Relaxed structures: GaP0.3125Sb0.6875/In0.0625Al0.9375P on In0.081Ga0.919As(001)

Each layer is strained to the substrate's lattice, and an alloy is one quasirandom cell.

Bulk GaP0.3125Sb0.6875, strained in its (001) plane (16 Ga, 5 P and 11 Sb atoms), relaxed in r2SCAN+rVV10:
32
Lattice="8.0412 0 0 0 8.0412 0 0 0 12.154" pbc="T T T"
Ga 4.027 4.016 0.817
Ga 8.035 4.037 0.779
Ga 3.838 0 0.935
Ga 0.169 8.019 0.909
Sb 1.988 4.033 2.374
Sb 6.056 4.048 2.393
P 1.982 8.007 2.422
Sb 6.044 8.022 2.384
Ga 1.896 1.884 3.803
Ga 2 6.13 3.918
Ga 6.198 2.027 3.957
Ga 6.029 6.021 4.061
P 0.073 2.013 5.315
Sb 3.997 2.012 5.317
P 0.039 6.032 5.316
P 3.972 6.015 5.317
Ga 0.021 0 6.596
Ga 0.123 4.032 6.696
Ga 4.015 7.89 6.709
Ga 3.876 4.152 6.805
P 1.977 4.057 8.214
Sb 6.063 8.019 8.231
Sb 6.042 4.046 8.274
Sb 1.99 8.034 8.254
Ga 2.007 2.178 9.667
Ga 1.985 5.89 9.698
Ga 6.021 1.977 9.847
Ga 6.048 6.069 9.888
Sb 0.053 1.992 11.387
Sb 3.953 1.995 11.391
Sb 3.957 6.044 11.396
Sb 0.062 6.05 11.395

Bulk In0.0625Al0.9375P, strained in its (001) plane (In0.0625Al0.9375P), relaxed in r2SCAN+rVV10:
{"group": "P-4m2", "cell": {"a": 8.041, "c": 10.558}, "sites": [["Al", "1a", 0, 0, 0], ["Al", "1c", 0.5, 0.5, 0.5], ["Al", "1d", 0, 0, 0.5], ["Al", "2g", 0, 0.5, 0.0003], ["Al", "2g", 0, 0.5, 0.5005], ["Al", "8l", 0.2482, 0.2482, 0.2522], ["In", "1b", 0.5, 0.5, 0], ["P", "4j", 0, 0.2486, 0.3773], ["P", "4j", 0, 0.25, 0.8748], ["P", "4k", 0.2379, 0.5, 0.133], ["P", "4k", 0.2501, 0.5, 0.6251]]}

A superlattice of the two layers (22 Al, 24 Ga, 2 In, 33 P and 15 Sb atoms), relaxed in r2SCAN:
96
Lattice="8.0412 0 0 0 8.0412 0 0 0 34.0929" pbc="T T T"
Ga 0.006 4.055 0.69
Ga 4.016 4.014 0.803
Ga 0.105 7.996 0.862
Ga 3.904 8.039 0.929
Sb 1.968 4.037 2.344
Sb 6.076 4.054 2.353
P 1.974 8 2.35
Sb 6.056 8.015 2.429
Ga 1.888 1.871 3.756
Ga 6.208 2.05 3.946
Ga 1.998 6.138 3.883
Ga 6.036 5.998 4.064
P 0.084 2.014 5.302
Sb 3.989 2.016 5.289
P 0.05 6.028 5.31
P 3.966 6.009 5.306
Ga 0.029 0.001 6.587
Ga 0.132 4.028 6.697
Ga 4.015 7.894 6.695
Ga 3.871 4.145 6.802
P 1.98 4.054 8.225
Sb 6.067 8.02 8.226
Sb 6.043 4.042 8.279
Sb 1.992 8.034 8.256
Ga 2.005 2.176 9.683
Ga 1.985 5.89 9.711
Ga 6.026 1.97 9.862
Ga 6.051 6.073 9.895
Sb 0.056 1.999 11.42
Sb 3.953 1.989 11.408
Sb 0.064 6.043 11.418
Sb 3.958 6.05 11.411
Ga 4.031 4.016 12.981
Ga 8.027 4.042 12.988
Ga 3.826 0 13.122
Ga 0.18 8.015 13.093
Sb 6.044 8.02 14.548
Sb 2.01 4.038 14.563
Sb 6.028 4.053 14.592
P 1.98 8.01 14.637
Ga 1.906 1.899 16.019
Ga 6.171 2.009 16.135
Ga 2.017 6.121 16.141
Ga 6.003 6.046 16.25
P 0.045 2.083 17.485
P 0.016 5.967 17.48
Sb 4.006 1.984 17.559
P 3.989 6.068 17.582
Al 0.028 4.037 18.884
In 0.002 8.039 18.942
Al 3.996 4.162 19.008
Al 4.016 7.91 19.077
P 6.06 4.048 20.264
P 1.982 4.05 20.311
P 2.074 8.017 20.424
P 5.966 8.016 20.413
Al 2.022 2.032 21.647
Al 6.019 2.038 21.629
Al 1.994 6.012 21.697
Al 6.049 6.004 21.678
P 4.024 2.027 22.966
P 8.037 2.016 22.952
P 4.026 6.014 22.978
P 8.038 6.025 23.012
Al 4.023 0.002 24.284
Al 8.039 0.011 24.299
Al 4.022 4.018 24.286
Al 8.04 4.009 24.302
P 2.014 0.004 25.619
P 6.027 0.004 25.62
P 2.025 4.015 25.596
P 6.016 4.015 25.597
Al 2.027 2.027 26.928
Al 6.015 2.026 26.925
Al 2.025 6.012 26.922
Al 6.016 6.014 26.919
P 8.038 2.111 28.193
P 8.038 5.927 28.191
P 4.024 2.015 28.27
P 4.024 6.024 28.271
Al 4.022 0.002 29.588
Al 4.029 4.016 29.611
Al 8.032 4.018 29.615
In -0.001 8.039 29.602
P 2.017 4.014 30.929
P 2.119 0.003 30.996
P 5.923 0.003 31.003
P 6.024 4.014 30.975
Al 2.029 2.016 32.274
Al 6.009 1.991 32.312
Al 2.046 6.02 32.251
Al 5.998 6.045 32.29
P 0.022 6.068 33.512
P 0.018 1.97 33.58
P 3.998 1.991 33.632
P 4.001 6.041 33.63
